Relaxed structures: amorphous SiO2/HfO2 with an oxide layer of 75% Li and 25% Be

Each slab has the added oxide between SiO2 below and HfO2 above. Learned potentials melted, quenched and relaxed it. DFT then relaxed only its middle, for up to 12 steps.

A slab (Be2Hf24Li6O101Si24), relaxed in r2SCAN:
157
Lattice="10.5 0 0 0 10.5 0 0 0 28" pbc="T T F"
O 4.485 0.013 5
O 4.401 7.62 5.063
O 4.502 2.638 5.547
O 2.312 8.982 5.641
Si 3.951 9.093 5.599
O 3.802 5.15 5.742
Si 5.057 1.201 5.997
O 6.688 1.162 6.162
Si 4.222 6.594 6.344
O 2.048 3.235 6.375
Si 3.596 3.694 6.391
O 0.42 6.954 6.777
Si 1.615 8.083 6.85
O 8.996 0.065 7.049
O 10.227 4.294 7
O 5.656 6.439 7.086
O 4.698 9.013 7.063
O 8.428 6.353 7.276
O 2.917 7.122 7.258
Si 7.608 0.792 7.478
O 4.47 0.941 7.515
Si 0.862 3.185 7.475
Si 9.959 5.845 7.516
O 0.477 1.61 7.658
O 0.916 9.347 7.651
Si 10.395 0.1 7.912
O 4.059 3.789 7.938
Si 6.963 6.134 7.978
Si 5.059 10.08 8.211
O 8.03 2.126 8.35
O 6.933 4.547 8.269
O 6.671 10.283 8.377
O 1.39 3.783 8.902
O 10.197 6.089 9.112
Si 7.264 3.264 9.181
O 6.83 6.945 9.404
O 10.148 0.055 9.504
Si 4.392 3.489 9.493
O 4.321 9.597 9.522
O 5.824 2.717 9.699
Li 1.418 5.892 9.711
O 4.431 4.942 10.137
Li 9.389 7.596 10.056
O 3.205 2.607 10.243
O 8.378 3.501 10.345
Si 1.798 3.414 10.425
O 0.492 2.619 10.963
Si 6.674 7.169 11.036
Si 4.402 9.001 11.029
Si 10.167 10.471 11.115
O 2.01 4.805 11.21
O 3.577 7.64 11.243
O 6.015 8.677 11.287
Si 9.415 2.765 11.391
Li 9.39 5.444 11.37
O 9.531 9.045 11.436
O 9.103 1.162 11.635
O 8.188 6.989 11.584
O 1.161 10.445 11.776
Hf 3.843 5.653 11.897
O 3.842 10.306 11.866
O 5.826 6.164 11.964
O 0.129 6.493 12.39
O 9.296 3.868 12.545
Si 2.484 0.049 12.719
Li 7.533 0.144 12.866
O 4.327 4.025 13.051
Hf 9.254 7.959 13.14
O 2.256 1.401 13.624
Li 6.605 5.811 13.626
Be 10.205 3.694 13.738
Si 1.077 6.298 13.692
O 2.718 6.322 13.692
O 2.747 9.469 13.919
O 8.827 9.72 13.934
O 5.897 0.549 14.025
O 10.304 2.262 14.225
O 0.602 4.832 14.323
O 7.619 7.276 14.288
O 0.617 7.772 14.364
Si 4.809 3.948 14.575
Si 1.081 1.488 14.797
O 6.266 3.154 14.767
O 5.141 8.077 14.838
Be 1.603 8.985 14.919
O 5.152 5.489 14.978
Si 6.432 1.58 15.162
Hf 4.49 9.982 15.263
O 0.641 10.443 15.286
Si 6.689 7.982 15.406
O 3.843 3.349 15.7
Hf 3.592 6.579 15.722
O 7.936 1.508 15.78
Hf 9.158 9.997 15.933
O 1.47 2.473 16.044
O 9.115 4.851 16.003
O 7.063 9.483 15.95
O 2.579 8.402 16.128
O 1.9 5.848 16.201
O 3.013 0.441 16.265
O 9.405 8.094 16.309
O 5.436 1.115 16.396
Hf 0.626 4.378 16.486
O 6.686 7.094 16.79
Li 0.858 7.519 16.941
Hf 8.133 3.364 17.119
Hf 3.228 2.229 17.242
O 4.795 9.174 17.164
Hf 8.69 6.457 17.308
O 9.915 3.045 17.819
O 4.081 6.059 17.798
Hf 2.77 9.682 17.872
O 8.751 10.498 17.929
Hf 6.751 0.214 18.005
O 0.05 5.856 17.95
O 1.935 3.83 18.131
O 6.871 2.277 18.224
O 7.658 4.936 18.167
O 0.966 8.94 18.299
Hf 5.365 7.576 18.381
O 1.68 1.156 18.648
O 4.414 3.23 18.567
O 4.063 0.61 18.787
O 9.145 7.687 19.009
O 6.686 8.978 19.049
Hf 3.317 4.788 19.35
O 3.652 8.325 19.286
Hf 0.534 2.794 19.559
Hf 10.449 9.767 19.846
O 6.261 6.666 19.929
Hf 5.813 2.788 19.971
Hf 0.054 6.359 19.964
O 6.624 0.748 20.073
O 2.08 6.118 20.218
Hf 2.983 1.027 20.453
O 10.173 4.452 20.499
Hf 7.846 8.07 20.534
O 10.132 1.284 20.596
O 2.231 2.955 20.625
O 4.865 4.579 20.727
O 7.653 3.159 20.791
O 1.698 10.082 20.756
O 0.611 7.993 21.004
Hf 2.703 8.151 21.008
O 8.909 6.492 21.241
O 8.788 9.75 21.152
O 4.699 1.77 21.277
Hf 8.421 1.408 21.711
O 3.819 9.884 21.709
Hf 5.739 10.335 21.69
Hf 5.507 6.293 21.75
Hf 8.545 4.535 21.925
O 6.305 8.363 21.86
O 3.753 7.024 22.252
O 6.891 5.294 22.724
O 9.144 2.879 22.83
O 6.979 0.716 22.881

A slab (Be2Hf24Li6O101Si24), relaxed in r2SCAN:
157
Lattice="10.5 0 0 0 10.5 0 0 0 28" pbc="T T F"
O 0.985 2.749 5.465
O 1.237 5.369 5.592
O 4.037 5.784 5.663
O 2.121 0.061 5.839
O 10.129 0.573 5.84
O 2.299 7.861 5.817
O 9.185 4.072 6.048
Si 2.515 6.272 6.14
O 8.583 8.67 6.145
Si 1.067 1.28 6.174
O 7.373 2.01 6.227
Si 0.334 4.105 6.162
O 6.572 4.59 6.151
O 6.233 7.219 6.211
Si 5.492 5.781 6.477
Si 7.741 3.559 6.679
Si 1.964 9.177 6.714
O 6.373 9.893 6.684
Si 7.108 8.425 6.843
Si 9.562 9.841 6.753
Si 7.122 0.737 7.242
O 0.416 9.106 7.264
O 1.441 1.63 7.743
O 8.574 0.166 7.769
O 0.587 4.054 7.763
O 2.531 6.176 7.758
O 5.068 5.57 8.037
O 2.905 9.26 8.04
O 7.752 3.458 8.335
O 3.155 3.699 8.308
O 7.347 8.009 8.403
O 6.284 1.317 8.499
Si 1.657 3.068 8.48
Si 3.575 5.255 8.592
Si 6.771 2.623 9.322
O 5.507 3.499 9.739
Si 2.852 9.318 9.714
Si 7.597 7.221 9.801
O 6.685 5.885 9.934
O 1.415 2.812 10.033
O 9.101 6.852 9.974
O 2.626 0.389 10.211
O 3.923 5.51 10.165
O 4.422 8.994 10.23
Li 9.509 5.071 10.287
Si 5.464 4.967 10.44
O 1.906 8.282 10.447
Li 0.344 7.167 10.491
O 7.607 2.288 10.68
Si 1.665 1.482 10.955
O 6.897 8.157 11.037
O 6.158 0.236 11.124
O 0.171 0.844 11.122
Si 5.652 9.215 11.216
O 0.273 5.4 11.541
Si 7.134 1.286 11.857
O 5.74 4.669 11.967
Li 2.238 7.608 12.201
O 2.27 1.938 12.381
O 8.398 0.63 12.59
Si 10.057 0.583 12.59
Li 4.021 1.39 12.735
O 5.462 8.949 12.819
Be 6.987 7.783 12.926
O 6.141 1.987 12.966
O 10.489 9.574 12.993
Si 0.246 5.32 13.112
O 8.406 8.025 13.326
Si 5.524 5.306 13.435
O 0.536 7.029 13.477
O 10.457 1.759 13.607
Be 1.341 2.585 13.598
O 6.147 6.729 13.575
O 1.352 4.257 13.729
O 3.992 5.027 13.745
Si 9.88 8.261 13.774
O 9.365 4.977 13.906
O 3.141 8.12 13.898
O 4.074 0.106 14.124
Si 4.457 9.023 14.149
O 6.543 4.301 14.324
Si 6.175 2.707 14.423
Li 9.034 1.502 14.861
O 2.069 2.362 15.187
O 4.771 2.603 15.231
Hf 2.925 4.43 15.313
O 10.256 8.507 15.327
O 7.34 2.181 15.398
Hf 1.675 7.943 15.384
O 5.164 8.689 15.587
Hf 8.431 4.748 15.657
O 1.78 5.977 15.805
Hf 3.395 0.963 15.855
O 2.309 9.785 16.018
O 4.421 5.356 16.335
O 8.632 6.523 16.34
O 9.844 0.962 16.365
O 9.746 3.784 16.732
O 5.173 0.594 16.921
Hf 0.71 2.39 16.997
Hf 6.202 2.387 17.27
O 1.98 3.974 17.307
O 7.084 4.258 17.253
O 1.805 7.808 17.383
Hf 5.516 9.234 17.466
O 2.351 1.14 17.631
O 7.598 9.266 17.648
Hf 9.031 0.264 18.02
Hf 5.346 5.273 18.041
Hf 1.815 5.86 17.991
Hf 8.815 7.547 17.971
O 4.789 3.358 18.115
Hf 1.923 9.661 18.175
O 10.266 9.202 18.268
O 3.825 9.188 18.414
O 7.367 1.48 18.547
O 10.442 6.423 18.621
O 6.976 6.764 18.566
O 10.455 1.624 18.697
Li 8.793 4.083 18.65
O 3.642 6.318 18.674
O 8.845 0.035 20.248
O 1.835 0.033 20.254
O 5.344 0.036 20.252
O 1.833 5.284 20.256
O 5.342 5.289 20.252
O 8.839 5.289 20.258
O 5.34 2.56 20.444
O 8.838 2.563 20.446
O 5.347 7.812 20.442
O 1.837 2.557 20.454
O 1.847 7.809 20.451
O 8.85 7.81 20.451
Hf 0.086 1.442 20.737
Hf 3.59 1.445 20.739
Hf 7.092 1.445 20.733
Hf 0.096 6.693 20.744
Hf 3.596 6.696 20.738
Hf 7.096 6.696 20.738
Hf 1.838 4.028 21.839
Hf 5.341 4.03 21.833
Hf 8.839 4.029 21.839
Hf 1.848 9.278 21.84
Hf 5.349 9.278 21.834
Hf 8.849 9.281 21.835
O 0.091 0.067 22.209
O 3.593 0.069 22.207
O 7.101 0.069 22.203
O 0.09 5.317 22.216
O 3.589 5.32 22.205
O 7.087 5.321 22.211
O 0.085 2.876 22.266
O 3.592 2.88 22.264
O 7.088 2.879 22.262
O 0.101 8.125 22.271
O 3.603 8.128 22.266
O 7.096 8.129 22.264

A slab (Be2Hf24Li6O101Si24), relaxed in r2SCAN:
157
Lattice="10.5 0 0 0 10.5 0 0 0 28" pbc="T T F"
O 5.09 1.649 5.508
O 2.459 2.173 5.523
O 3.092 10.142 5.49
O 7.808 2.2 5.772
O 2.63 7.328 5.797
Si 3.602 1.123 5.993
O 6.095 4.151 6.034
O 10.441 2.784 6.087
Si 6.279 2.517 6.224
O 2.141 4.635 6.181
O 0.182 6.115 6.243
O 9.418 0.23 6.251
Si 3.26 8.761 6.34
Si 1.507 3.139 6.42
Si 9.194 1.832 6.549
Si 1.749 6.162 6.573
O 4.846 8.746 6.564
O 8.343 5.433 6.68
O 9.32 8.074 6.807
Si 6.777 5.261 7.024
O 6.265 6.781 6.98
O 7.219 9.412 7.102
Si 9.443 6.507 7.179
Si 8.832 9.543 7.203
Si 6.088 8.315 7.47
O 3.617 1.126 7.624
O 6.202 2.205 7.823
O 2.619 8.9 7.818
O 1.699 2.822 8.015
O 8.988 1.961 8.174
O 1.749 6.509 8.181
O 6.53 4.688 8.524
Si 3.077 2.262 8.651
O 9.324 9.931 8.702
O 4.138 3.494 8.751
O 9.465 6.393 8.81
Si 5.746 3.326 8.901
Si 2.61 7.685 8.892
O 5.972 8.357 9.103
O 3.969 6.852 9.206
Si 9.246 0.914 9.41
O 2.652 1.385 9.995
O 10.492 1.597 10.185
Si 5.163 7.411 10.156
O 2.294 8.49 10.206
O 6.006 2.917 10.427
Si 9.242 6.958 10.352
O 8.239 8.177 10.368
O 8.076 0.538 10.539
O 5.936 6.118 10.698
Be 7.585 9.417 10.757
Si 1.321 1.167 11.005
O 0.15 7.455 11.044
Li 3.839 9.984 10.954
O 8.517 5.765 11.241
O 4.849 8.413 11.349
O 0.947 10.138 11.405
Si 1.27 8.545 11.458
Si 7.015 5.842 11.861
Si 5.862 3.006 12.049
O 6.89 9.733 12.136
Si 7.785 0.613 12.308
O 1.764 2.014 12.31
O 6.509 4.438 12.549
O 6.815 1.849 12.597
O 4.35 2.716 12.556
O 2.21 8.292 12.73
Be 5.735 8.571 12.689
O 3.525 0.191 12.808
O 6.891 7.148 12.892
O 9.159 0.586 13.037
Si 3.147 1.769 13.207
Si 3.23 9.237 13.644
O 9.577 7.503 13.681
O 10.322 4.163 13.814
Li 9.571 2.418 13.886
O 4.688 8.591 13.883
Si 8.025 7.439 14.155
Li 9.418 9.674 14.25
Li 1.612 3.813 14.553
O 2.84 2.156 14.729
Hf 10.344 5.796 14.729
O 7.699 8.873 14.793
Li 7.551 4.101 14.865
O 1.849 5.696 14.882
O 7.984 6.024 14.949
O 2.352 9.63 14.892
O 8.185 2.383 15.061
Li 4.797 7.49 15.616
O 6.142 0.488 16.549
O 9.705 5.109 16.518
O 0.921 0.576 16.617
O 6.328 7.341 16.567
O 0.761 7.489 16.567
O 1.487 3.783 16.718
Hf 7.645 1.95 16.795
O 6.843 3.997 16.757
Hf 2.413 5.889 16.771
O 3.351 7.67 16.759
Hf 2.045 9.141 16.791
Hf 2.391 2.002 16.881
Hf 7.159 9.123 16.875
O 4.095 4.978 17.062
O 8.673 0.091 17.206
Hf 7.677 5.938 17.203
O 8.631 7.852 17.463
O 3.317 0.021 17.551
O 4.037 2.404 17.91
O 9.244 2.466 17.99
Hf 10.282 0.647 18.249
Hf 5.361 4.021 18.203
Hf 10.442 4.074 18.166
Hf 5.089 0.579 18.3
Hf 10.287 7.286 18.332
O 1.299 5.763 18.603
O 0.799 9.235 18.601
O 1.206 2.188 18.689
O 6.435 2.183 18.694
O 6.323 9.46 18.685
O 6.444 5.626 18.759
O 9.139 5.636 18.756
O 5.217 0.501 20.377
O 10.468 0.506 20.366
O 5.213 3.996 20.379
O 10.463 4.002 20.366
O 5.214 7.492 20.379
O 10.465 7.504 20.367
O 2.497 0.501 20.561
O 7.746 0.499 20.571
O 2.493 4.005 20.564
O 7.74 3.996 20.579
O 2.495 7.504 20.563
O 7.743 7.498 20.574
Hf 1.379 2.252 20.845
Hf 1.379 5.753 20.847
Hf 1.38 9.253 20.847
Hf 6.629 2.247 20.866
Hf 6.629 5.747 20.865
Hf 6.632 9.248 20.861
Hf 3.963 0.499 21.958
Hf 9.221 0.5 21.956
Hf 3.962 4.001 21.96
Hf 9.22 3.997 21.958
Hf 3.962 7.5 21.96
Hf 9.219 7.5 21.957
O 5.259 2.247 22.338
O 0.016 2.253 22.323
O 5.259 5.745 22.338
O 0.015 5.751 22.324
O 5.258 9.249 22.329
O 0.014 9.255 22.322
O 8.073 2.246 22.391
O 2.816 2.252 22.374
O 2.816 5.754 22.379
O 8.074 5.751 22.387
O 2.815 9.251 22.382
O 8.072 9.251 22.388

A slab (Be2Hf24Li6O101Si24), relaxed in r2SCAN:
157
Lattice="10.5 0 0 0 10.5 0 0 0 28" pbc="T T F"
O 4.387 8.602 5.453
O 2.157 7.042 5.593
O 7.006 9.18 5.618
O 1.742 9.541 5.671
O 4.971 0.527 5.863
O 9.665 8.575 5.88
Si 2.89 8.423 6.028
Si 5.517 9.542 6.17
O 5.868 2.868 6.308
O 2.182 4.626 6.333
O 10.315 5.756 6.273
O 10.125 0.453 6.401
O 7.888 6.806 6.377
O 8.047 4.34 6.477
Si 8.16 8.385 6.452
Si 0.329 9.527 6.491
O 3.144 2.26 6.616
Si 1.388 6 6.57
Si 4.702 1.822 6.774
O 0.4 2.81 6.791
Si 8.85 5.644 6.941
Si 1.938 3.24 7.095
Si 7.188 3.207 7.199
Si 9.874 1.693 7.372
O 8.286 2.009 7.355
O 3.113 8.473 7.645
O 5.635 9.435 7.783
O 8.072 8.752 8.046
O 0.643 9.047 8.028
O 1.496 6.551 8.102
O 4.987 1.571 8.367
O 8.966 5.626 8.565
Si 1.843 8.073 8.57
O 1.97 3.516 8.68
O 6.578 3.609 8.669
O 10.328 1.296 8.857
Si 6.776 9.222 8.91
Si 5.517 2.652 9.54
O 9.781 3.508 9.912
O 6.194 8.056 9.937
Si 9.279 5.053 10.028
O 4.148 3.401 10.086
O 2.311 8.259 10.117
O 6.894 10.295 10.126
Si 0.095 2.143 10.197
Si 2.558 3.524 10.177
O 10.476 5.981 10.556
O 1.624 2.291 10.735
Li 7.836 1.244 10.926
O 6.248 2.185 10.86
O 2.169 4.76 11.139
Si 6.031 9.175 11.127
O 4.447 9.618 11.209
O 9.864 1.236 11.321
O 8.229 4.993 11.319
Si 2.86 9.1 11.418
O 1.66 10.199 11.684
Si 0.859 5.449 11.81
O 7.041 8.886 12.341
Si 0.274 0.307 12.364
Li 6.079 2.663 12.595
O 10.399 4.312 12.615
O 9.693 9.635 12.668
Si 8.774 4.419 12.755
O 1.053 6.654 12.794
O 3.04 8.341 12.832
O 7.891 3.058 13.213
Si 8.287 9.181 13.422
Be 2.42 6.935 13.507
O 0.673 1.253 13.57
O 3.323 5.692 13.649
Li 0.094 7.68 14.041
O 7.669 0.005 14.183
O 8.416 5.091 14.229
Be 1.897 1.625 14.348
O 5.132 9.64 14.266
O 8.743 8.004 14.355
O 5.858 4.255 14.488
Si 7.394 3.838 14.655
Hf 3.278 9.24 14.79
Si 6.226 0.109 14.94
O 2.403 3.003 14.866
O 2.031 7.644 14.923
O 5.732 1.652 15.027
Hf 3.902 4.49 14.962
Li 0.733 3.984 15.113
O 2.536 0.509 15.238
O 7.757 3.126 16.076
Li 9.01 7.537 16.117
O 0.998 5.32 16.39
O 3.876 5.835 16.474
O 6.393 10.235 16.51
O 0.431 2.708 16.727
O 3.734 8.582 16.656
O 4.107 3.314 16.767
Hf 2.062 6.958 16.907
O 0.361 8.073 16.909
Hf 2.419 1.986 16.984
Li 5.438 7.306 16.993
Hf 5.782 2.026 17.154
O 7.406 7.75 17.189
Hf 9.073 2.034 17.306
O 9.415 0.062 17.463
O 4.21 0.949 17.658
O 1.831 0.278 17.931
O 9.292 5.562 18.11
O 7.346 1.285 18.166
Hf 0.538 4.492 18.203
Hf 7.463 9.656 18.165
Hf 0.362 9.413 18.299
Hf 4.123 4.721 18.351
O 5.765 5.892 18.395
Hf 3.761 9.662 18.365
O 2.233 5.715 18.572
Hf 7.67 6.429 18.641
O 2.235 3.145 18.686
O 5.526 3.215 18.81
O 2.196 8.398 18.822
O 5.635 8.873 18.835
O 9.463 3.067 18.852
O 9.029 8.421 18.939
O 0.434 4.525 20.481
O 3.934 4.526 20.482
O 7.436 4.522 20.482
O 0.442 9.776 20.477
O 3.941 9.771 20.477
O 7.435 9.774 20.48
O 0.435 2 20.675
O 3.937 1.998 20.668
O 7.433 1.997 20.672
O 0.431 7.248 20.676
O 3.935 7.246 20.678
O 7.439 7.244 20.669
Hf 2.186 3.115 20.961
Hf 5.684 3.117 20.963
Hf 9.183 3.115 20.963
Hf 2.184 8.362 20.96
Hf 5.688 8.363 20.962
Hf 9.184 8.364 20.96
Hf 0.436 0.527 22.061
Hf 3.938 0.527 22.059
Hf 7.434 0.529 22.064
Hf 0.43 5.777 22.066
Hf 3.932 5.776 22.068
Hf 7.435 5.778 22.065
O 2.182 4.481 22.437
O 5.682 4.484 22.438
O 9.183 4.485 22.436
O 2.189 9.731 22.432
O 5.689 9.734 22.434
O 9.189 9.738 22.429
O 2.189 1.673 22.484
O 5.683 1.678 22.491
O 9.183 1.677 22.49
O 2.179 6.923 22.49
O 5.688 6.926 22.489
O 9.181 6.929 22.496

A slab (Be2Hf24Li6O101Si24), relaxed in r2SCAN:
157
Lattice="10.5 0 0 0 10.5 0 0 0 27" pbc="T T F"
O 1.002 2.716 5.124
O 2.278 7.878 5.146
O 2.104 0.169 5.187
O 9.487 4.816 5.242
O 1.642 5.239 5.253
O 3.65 2.209 5.39
O 10.461 9.365 5.449
Si 2.14 1.703 5.739
Si 0.465 4.179 5.667
Si 1.547 9.244 5.728
O 4.192 6.049 5.832
O 9.032 7.354 5.832
O 7.857 9.764 5.795
O 6.905 5.936 5.89
Si 2.596 6.413 5.851
O 5.622 3.816 5.989
Si 8.516 5.862 6.103
O 6.033 1.217 6.161
Si 4.952 2.414 6.337
Si 9.152 8.893 6.261
Si 5.515 5.344 6.504
Si 6.982 0.121 6.863
O 0.287 3.91 7.257
O 1.738 9.137 7.332
O 2.01 1.713 7.375
O 2.138 6.531 7.406
O 8.753 5.523 7.667
O 6.092 9.52 7.693
O 8.085 0.843 7.847
O 4.447 2.524 7.888
O 9.304 9.105 7.896
O 5.449 5.414 8.14
Si 2.284 7.912 8.228
O 3.814 0.083 8.255
Si 3.244 1.565 8.417
Si 9.769 4.477 8.357
O 3.886 8.082 8.477
Si 4.805 9.402 8.664
Si 9.054 10.468 8.848
O 8.791 3.284 8.896
O 10.478 0.551 9.389
O 6.508 1.93 9.524
O 1.452 7.676 9.633
O 0.001 5.02 9.719
Si 5.539 5.401 9.739
O 2.443 1.879 9.769
Si 7.544 3.149 9.895
O 6.859 4.559 10.173
Li 10.27 6.892 10.19
O 5.238 9.34 10.218
O 8.066 10.32 10.187
Si 1.346 0.795 10.329
O 5.758 6.882 10.294
O 2.245 9.93 10.269
O 4.198 4.81 10.364
Si 7.056 0.979 10.767
Si 1.993 8.517 10.977
Si 5.036 8.027 11.176
O 7.964 2.32 11.289
Si 0.397 4.737 11.392
O 3.397 7.808 11.407
O 1.983 4.39 11.527
O 5.868 0.702 11.777
O 1.104 1.132 11.835
Si 3.572 4.252 11.761
O 4.224 2.779 11.909
O 0.072 6.229 11.942
O 10.081 3.585 12.083
O 0.973 8.685 12.187
Be 8.963 2.591 12.629
O 5.592 7.962 12.644
Si 4.82 1.526 12.733
O 9.306 1.058 13.062
O 4.032 5.136 13.053
Li 3.244 6.921 13.196
O 3.641 0.664 13.413
O 7.343 9.68 13.64
Hf 1.029 0.343 13.656
O 8.507 7.026 13.728
Hf 10.455 7.511 13.667
O 5.744 1.904 14.028
O 8.39 3.243 13.954
O 9.944 9.499 14.147
Si 8.647 10.493 14.064
Li 10.234 3.613 14.227
Hf 6.84 7.857 14.209
O 1.671 6.555 14.269
O 0.883 1.935 14.812
O 1.973 9.517 14.758
O 3.498 2.986 14.976
Hf 4.372 4.793 15.061
O 5.267 6.775 15.177
Hf 4.343 0.995 15.438
Hf 7.257 2.626 15.367
O 8.265 0.651 15.518
Be 3.036 8.929 15.595
O 4.486 9.478 15.647
O 6.018 4.151 15.774
O 10.276 7.478 15.836
O 0.349 4.499 15.887
Hf 1.484 6.367 16.238
Hf 1.831 2.883 16.253
O 7.225 8.392 16.287
O 5.983 1.3 16.604
O 2.916 4.876 16.553
O 2.995 7.719 16.64
O 2.968 1.335 16.853
O 8.245 3.067 17.049
Hf 5.086 7.79 16.976
Hf 7.369 10.325 17.235
Li 6.736 4.852 17.428
O 8.294 5.828 17.434
Hf 9.669 4.275 17.525
Hf 9.153 7.569 17.485
O 0.584 2.806 17.934
O 9.039 9.536 17.929
O 5.322 6.086 17.967
O 0.317 6.186 17.985
O 5.685 9.474 18.023
Li 3.668 4.988 18.266
Li 3.307 0.521 18.368
O 1.927 0.812 19.599
O 7.175 0.808 19.587
O 1.931 4.31 19.605
O 7.178 4.315 19.589
O 1.928 7.805 19.599
O 7.176 7.807 19.593
O 4.648 0.801 19.787
O 9.903 0.811 19.788
O 4.653 4.304 19.796
O 9.904 4.307 19.793
O 4.651 7.801 19.793
O 9.902 7.809 19.787
Hf 0.521 2.559 20.087
Hf 5.764 2.553 20.071
Hf 0.522 6.058 20.084
Hf 5.77 6.054 20.081
Hf 0.519 9.558 20.078
Hf 5.765 9.553 20.076
Hf 3.183 0.8 21.184
Hf 8.431 0.808 21.172
Hf 3.186 4.301 21.189
Hf 8.431 4.307 21.176
Hf 3.183 7.8 21.184
Hf 8.434 7.808 21.175
O 7.139 2.56 21.538
O 7.139 9.564 21.545
O 4.335 2.547 21.606
O 1.892 2.553 21.562
O 9.579 2.556 21.608
O 4.335 6.049 21.611
O 1.891 6.06 21.561
O 7.141 6.059 21.555
O 9.581 6.06 21.602
O 4.335 9.55 21.609
O 1.892 9.557 21.55
O 9.581 9.558 21.601

A slab (Be2Hf24Li6O101Si24), relaxed in r2SCAN:
157
Lattice="10.5 0 0 0 10.5 0 0 0 27" pbc="T T F"
O 3.56 4.599 5.006
O 1.228 3.155 5.209
O 5.62 2.829 5.333
O 6.222 5.467 5.26
O 1.014 5.761 5.359
O 0.452 0.403 5.604
O 6.392 0.08 5.717
Si 5.069 4.354 5.653
Si 2.032 4.522 5.658
O 8.871 6.285 5.674
O 6.923 8.059 5.782
O 0.21 8.219 5.864
Si 7.275 6.494 6.015
Si 0.953 1.858 6.17
Si 10.4 6.647 6.16
Si 6.131 1.59 6.284
Si 10.399 9.663 6.536
Si 7.186 9.444 6.596
O 8.786 9.761 6.707
O 2.431 1.623 6.78
O 7.603 1.926 6.844
O 10.278 2.245 7.224
O 4.848 4.446 7.26
O 2.263 4.556 7.27
O 5.017 1.381 7.438
O 8.531 4.134 7.599
O 7.056 6.276 7.607
Si 8.781 2.547 7.731
O 0.083 6.417 7.77
Si 3.51 1.493 7.972
O 0.661 9.747 7.982
O 6.623 9.384 8.131
Si 3.548 4.322 8.229
Si 7.683 5.137 8.538
O 3.064 0.186 8.781
O 3.448 2.837 8.876
Li 4.162 8.957 9.224
Si 1.657 9.963 9.21
O 8.62 2.147 9.28
Si 10.282 5.918 9.268
O 6.787 4.023 9.392
O 3.552 5.403 9.402
O 0.328 4.414 9.515
O 8.682 5.946 9.54
O 2.33 8.578 9.733
Si 6.626 9.982 9.737
O 6.342 1.131 9.802
Si 7.23 2.527 10.099
O 0.565 6.841 10.335
O 0.919 0.141 10.421
O 5.468 9.124 10.431
O 8.065 9.756 10.504
Si 3.397 5.277 11.026
Si 1.774 7.673 10.984
Si 0.551 4.001 11.076
O 0.386 2.437 11.239
O 3.107 6.852 11.441
O 2.084 4.431 11.457
O 7.354 2.742 11.658
O 4.719 4.761 11.7
Si 0.575 0.95 11.778
Li 5.167 7.798 11.758
O 9.956 4.727 12.006
Si 8.452 9.856 12.099
O 1.232 8.534 12.205
Li 8.041 4.371 12.314
O 9.621 0.498 12.353
Li 6.182 1.555 12.572
O 9.138 8.466 12.591
O 1.701 0.961 12.922
O 7.095 10.21 12.923
Be 4.661 3.93 12.98
O 4.509 2.442 13.136
Be 0.111 5.198 13.325
Si 0.067 8.142 13.33
O 5.919 7.316 13.644
O 0.238 6.621 13.74
Li 9.89 2.594 14.017
Hf 3.233 1.354 14.141
O 7.403 4.93 14.094
O 0.622 4.025 14.189
O 4.73 4.905 14.231
Si 6.085 5.844 14.308
O 4.457 10.338 14.355
Hf 6.163 9.24 14.525
O 0.373 9.108 14.571
O 7.935 8.884 15.331
O 3.071 2.886 15.626
O 9.311 2.992 15.834
O 2.309 0.589 15.917
O 6.122 5.868 15.997
O 6.614 0.319 16.084
O 6.004 3.211 16.078
Hf 0.609 4.432 16.076
O 9.432 5.615 16.125
O 2.41 5.458 16.167
Hf 7.762 4.288 16.275
Hf 4.253 4.392 16.294
Hf 0.944 9.671 16.337
O 9.432 0.097 16.435
O 5.384 8.451 16.352
Li 4.008 9.752 16.391
O 2.638 8.52 16.579
Si 7.919 9.865 16.678
O 0.835 2.949 17.435
Hf 2.617 1.819 17.531
Hf 6.023 1.751 17.543
Hf 9.546 1.794 17.568
Hf 2.307 6.912 17.572
Hf 9.393 6.942 17.643
Hf 6.076 7.175 17.578
O 0.418 8.155 17.56
O 7.86 8.403 17.687
O 7.8 2.939 17.834
O 4.218 3.134 17.887
O 4.265 6.033 17.925
O 4.282 0.541 17.965
O 7.662 5.714 18.01
O 7.754 0.42 18.114
O 0.844 0.503 18.072
O 0.639 5.694 18.067
O 2.483 1.658 19.704
O 5.986 1.662 19.701
O 9.477 1.665 19.705
O 2.499 6.907 19.697
O 5.993 6.911 19.697
O 9.485 6.912 19.703
O 2.492 4.38 19.896
O 5.992 4.383 19.899
O 9.492 4.386 19.907
O 2.488 9.632 19.893
O 5.992 9.636 19.892
O 9.49 9.635 19.895
Hf 0.739 0.248 20.186
Hf 4.24 0.249 20.181
Hf 7.74 0.254 20.184
Hf 0.744 5.496 20.186
Hf 4.243 5.499 20.183
Hf 7.74 5.502 20.189
Hf 2.49 2.912 21.289
Hf 5.988 2.912 21.289
Hf 9.487 2.913 21.293
Hf 2.494 8.161 21.282
Hf 5.993 8.164 21.281
Hf 9.491 8.165 21.287
O 0.733 1.616 21.659
O 4.239 1.618 21.656
O 7.733 1.62 21.662
O 0.743 4.058 21.719
O 4.238 4.062 21.714
O 7.738 4.063 21.718
O 0.749 6.867 21.653
O 4.247 6.869 21.654
O 7.737 6.871 21.661
O 0.742 9.307 21.712
O 4.241 9.311 21.706
O 7.743 9.314 21.709
